Relaxed structures: F-43m InAs(110) on F-43m GaP(110)

3 cells of InAs(110) on 4 of GaP(110), with [1-1-2] along [1-10]; the film is strained by +3.1% and +3.1% in the plane and −2.1% along its normal. The learned potential PET-MAD placed the film on the substrate, for up to three pairs of terminations. DFT then relaxed up to 6 Å on each side of the interface, with the rest of the substrate held and the rest of the film rigid, and the same atoms of each slab alone.

The interface (33 As, 40 Ga, 33 In and 40 P atoms), relaxed in r2SCAN+rVV10:
146
Lattice="7.6854 0 0 0 10.8689 0 0 0 56" pbc="T T F"
P 3.837 1.202 7.571
P 7.679 1.202 7.571
P 3.837 6.637 7.571
P 7.679 6.637 7.571
Ga 1.916 2.338 8.171
Ga 5.758 2.338 8.171
Ga 1.916 7.773 8.171
Ga 5.758 7.773 8.171
Ga -0.001 0.001 9.62
Ga 3.842 0.001 9.62
Ga -0.001 5.435 9.62
Ga 3.842 5.435 9.62
P 1.919 4.078 9.706
P 5.762 4.078 9.706
P 1.919 9.512 9.706
P 5.762 9.512 9.706
P -0.001 1.336 11.597
P 3.842 1.336 11.597
Ga 1.922 2.704 11.635
Ga 5.765 2.704 11.635
P -0.001 6.77 11.597
P 3.842 6.77 11.597
Ga 1.922 8.138 11.635
Ga 5.765 8.138 11.635
Ga 0 0 13.533
Ga 3.843 0 13.533
P 1.921 4.076 13.533
P 5.764 4.076 13.533
Ga 0 5.434 13.533
Ga 3.843 5.434 13.533
P 1.921 9.51 13.533
P 5.764 9.51 13.533
P 0 1.359 15.455
P 3.843 1.359 15.455
Ga 1.921 2.717 15.455
Ga 5.764 2.717 15.455
P 0 6.793 15.455
P 3.843 6.793 15.455
Ga 1.921 8.152 15.455
Ga 5.764 8.152 15.455
Ga 0 0 17.376
Ga 3.843 0 17.376
P 1.921 4.076 17.376
P 5.764 4.076 17.376
Ga 0 5.434 17.376
Ga 3.843 5.434 17.376
P 1.921 9.51 17.376
P 5.764 9.51 17.376
P 0 1.359 19.297
P 3.843 1.359 19.297
Ga 1.921 2.717 19.297
Ga 5.764 2.717 19.297
P 0 6.793 19.297
P 3.843 6.793 19.297
Ga 1.921 8.152 19.297
Ga 5.764 8.152 19.297
Ga 3.853 0.004 21.18
P 5.768 4.077 21.229
Ga 0.01 5.423 21.192
Ga 3.806 5.386 21.213
P 1.937 9.514 21.239
P 5.77 9.521 21.184
Ga 0.014 0.018 21.261
P 1.891 4.032 21.25
Ga 5.681 8.019 22.979
P 3.868 1.487 23.054
P 3.785 6.698 23.149
P 0.003 6.826 23.058
Ga 1.878 2.695 23.222
Ga 5.846 2.789 23.207
Ga 1.928 8.168 23.191
P 7.67 1.316 23.264
Ga 3.729 10.563 24.414
P 5.633 9.345 24.858
Ga 0.089 5.612 25.032
P 1.991 4.134 25.105
P 5.902 4.137 25.145
Ga 7.565 10.66 25.112
Ga 3.969 5.491 25.201
P 1.903 9.429 25.224
In 4.36 9.395 27.189
In 6.631 2.866 27.278
As 1.468 3.706 27.345
In 1.05 6.51 27.29
As 3.731 6.83 27.285
As 6.616 0.247 27.351
As 2.894 10.692 29.13
In 2.918 2.5 29.223
In 0.311 10.04 29.323
As 5.326 3.597 29.416
In 5.207 6.227 29.384
As 7.649 7.369 29.473
As 1.517 3.536 31.3
In 1.451 6.25 31.379
In 4.066 9.908 31.384
As 6.601 10.838 31.423
In 6.682 2.627 31.454
As 3.945 7.228 31.452
In 2.775 2.645 33.504
As 5.299 3.577 33.504
In 5.337 6.268 33.504
As 0.176 7.2 33.504
In 0.213 9.891 33.504
As 2.737 10.823 33.504
In 6.618 2.645 35.612
As 1.457 3.577 35.611
In 1.494 6.268 35.612
As 4.018 7.2 35.611
In 4.056 9.891 35.612
As 6.58 10.823 35.611
In 2.775 2.645 37.719
As 5.299 3.577 37.719
In 5.337 6.268 37.719
As 0.176 7.2 37.719
In 0.213 9.891 37.719
As 2.737 10.823 37.719
In 6.618 2.645 39.827
As 1.457 3.577 39.827
In 1.494 6.268 39.827
As 4.018 7.2 39.827
In 4.056 9.891 39.827
As 6.58 10.823 39.827
In 2.775 2.645 41.935
As 5.299 3.577 41.934
In 5.337 6.268 41.935
As 0.176 7.2 41.934
In 0.213 9.891 41.935
As 2.737 10.823 41.934
In 6.628 2.637 44.012
In 1.504 6.26 44.012
In 4.066 9.883 44.012
As 1.479 3.56 44.06
As 4.041 7.183 44.06
As 6.602 10.806 44.06
As 5.279 3.582 46.133
As 0.155 7.205 46.133
As 2.717 10.828 46.133
In 2.767 2.644 46.223
In 5.328 6.267 46.223
In 0.205 9.89 46.223
In 6.964 2.383 47.744
In 1.84 6.006 47.744
In 4.402 9.629 47.744
As 1.586 3.468 48.459
As 4.148 7.091 48.459
As 6.71 10.714 48.459

The strained slab of F-43m InAs(110) alone (33 As and 33 In atoms), relaxed in r2SCAN+rVV10:
66
Lattice="7.6854 0 0 0 10.8689 0 0 0 34.56" pbc="T T F"
As 1.596 3.461 6.53
As 4.157 7.083 6.53
As 6.718 10.707 6.531
In 6.98 2.371 7.246
In 1.856 5.993 7.246
In 4.418 9.616 7.246
In 2.768 2.634 8.765
In 5.33 6.257 8.766
In 0.206 9.88 8.766
As 5.29 3.568 8.86
As 0.166 7.192 8.86
As 2.728 10.814 8.86
As 1.485 3.551 10.934
As 4.047 7.173 10.934
As 6.608 10.797 10.935
In 6.632 2.628 10.98
In 1.508 6.251 10.98
In 4.069 9.873 10.98
In 2.779 2.637 13.064
As 5.303 3.569 13.063
In 5.341 6.26 13.064
As 0.179 7.192 13.063
In 0.217 9.883 13.064
As 2.741 10.815 13.063
In 6.622 2.637 15.171
As 1.46 3.569 15.171
In 1.498 6.26 15.171
As 4.022 7.192 15.171
In 4.06 9.883 15.171
As 6.584 10.815 15.171
In 2.779 2.637 17.279
As 5.303 3.569 17.279
In 5.341 6.26 17.279
As 0.179 7.192 17.279
In 0.217 9.883 17.279
As 2.741 10.815 17.279
In 6.622 2.637 19.387
As 1.46 3.569 19.386
In 1.498 6.26 19.387
As 4.022 7.192 19.386
In 4.06 9.883 19.387
As 6.584 10.815 19.386
In 2.779 2.637 21.494
As 5.303 3.569 21.494
In 5.341 6.26 21.494
As 0.179 7.192 21.494
In 0.217 9.883 21.494
As 2.741 10.815 21.494
In 6.632 2.629 23.572
As 1.482 3.552 23.62
In 1.508 6.252 23.572
As 4.044 7.175 23.62
In 4.07 9.875 23.572
As 6.606 10.798 23.62
As 5.283 3.574 25.693
As 0.159 7.197 25.693
As 2.721 10.82 25.693
In 2.77 2.636 25.783
In 5.332 6.259 25.783
In 0.208 9.882 25.783
In 6.967 2.375 27.304
In 1.844 5.998 27.304
In 4.405 9.621 27.304
As 1.59 3.46 28.018
As 4.152 7.083 28.018
As 6.713 10.706 28.018
